Relaxed structures: ScCoGa3

One point defect at a time was put into ScCoGa3: Co vacancy; Ga vacancy (14-fold site); Sc-on-Ga antisite (14-fold site). The perfect cell has 30 atoms. Its lattice was held, and the atoms relaxed.

ScCoGa3 (Pm-3m), relaxed in PBEsol:
{"group": "Pm-3m", "cell": {"a": 6.043}, "sites": [["Co", "3d", 0, 0, 0.5], ["Ga", "1b", 0.5, 0.5, 0.5], ["Ga", "8g", 0.2155, 0.2155, 0.2155], ["Sc", "3c", 0, 0.5, 0.5]]}

A neutral Co vacancy in ScCoGa3 (Pm-3m), 30-atom cell, relaxed in r2SCAN:
{"group": "I4/mmm", "cell": {"a": 8.59, "c": 12.148}, "sites": [["Co", "2b", 0, 0, 0.5], ["Co", "8f", 0.25, 0.25, 0.25], ["Ga", "4c", 0, 0.5, 0], ["Ga", "16n", 0, 0.2132, 0.1438], ["Ga", "16n", 0, 0.2157, 0.359], ["Sc", "4d", 0, 0.5, 0.25], ["Sc", "8h", 0.249, 0.249, 0]]}

A neutral Co vacancy in ScCoGa3 (Pm-3m), 30-atom cell, relaxed in PBEsol:
{"group": "I4/mmm", "cell": {"a": 8.546, "c": 12.086}, "sites": [["Co", "2b", 0, 0, 0.5], ["Co", "8f", 0.25, 0.25, 0.25], ["Ga", "4c", 0, 0.5, 0], ["Ga", "16n", 0, 0.2141, 0.1427], ["Ga", "16n", 0, 0.2163, 0.3589], ["Sc", "4d", 0, 0.5, 0.25], ["Sc", "8h", 0.2496, 0.2496, 0]]}

A neutral Ga vacancy (14-fold site) in ScCoGa3 (Pm-3m), 30-atom cell, relaxed in r2SCAN:
{"group": "Fm-3m", "cell": {"a": 12.148}, "sites": [["Co", "24d", 0, 0.25, 0.25], ["Ga", "4a", 0, 0, 0], ["Ga", "32f", 0.1301, 0.1301, 0.3699], ["Ga", "32f", 0.1535, 0.1535, 0.1535], ["Sc", "24e", 0, 0, 0.2249]]}

A neutral Ga vacancy (14-fold site) in ScCoGa3 (Pm-3m), 30-atom cell, relaxed in PBEsol:
{"group": "Fm-3m", "cell": {"a": 12.086}, "sites": [["Co", "24d", 0, 0.25, 0.25], ["Ga", "4a", 0, 0, 0], ["Ga", "32f", 0.1286, 0.1286, 0.3714], ["Ga", "32f", 0.1537, 0.1537, 0.1537], ["Sc", "24e", 0, 0, 0.2241]]}

A neutral Sc-on-Ga antisite (14-fold site) in ScCoGa3 (Pm-3m), 30-atom cell, relaxed in r2SCAN:
{"group": "Fm-3m", "cell": {"a": 12.148}, "sites": [["Co", "24d", 0, 0.25, 0.25], ["Ga", "4a", 0, 0, 0], ["Ga", "32f", 0.135, 0.135, 0.365], ["Ga", "32f", 0.1508, 0.1508, 0.1508], ["Sc", "4b", 0, 0, 0.5], ["Sc", "24e", 0, 0, 0.2273]]}

A neutral Sc-on-Ga antisite (14-fold site) in ScCoGa3 (Pm-3m), 30-atom cell, relaxed in PBEsol:
{"group": "Fm-3m", "cell": {"a": 12.086}, "sites": [["Co", "24d", 0, 0.25, 0.25], ["Ga", "4a", 0, 0, 0], ["Ga", "32f", 0.1347, 0.1347, 0.3653], ["Ga", "32f", 0.1505, 0.1505, 0.1505], ["Sc", "4b", 0, 0, 0.5], ["Sc", "24e", 0, 0, 0.2275]]}
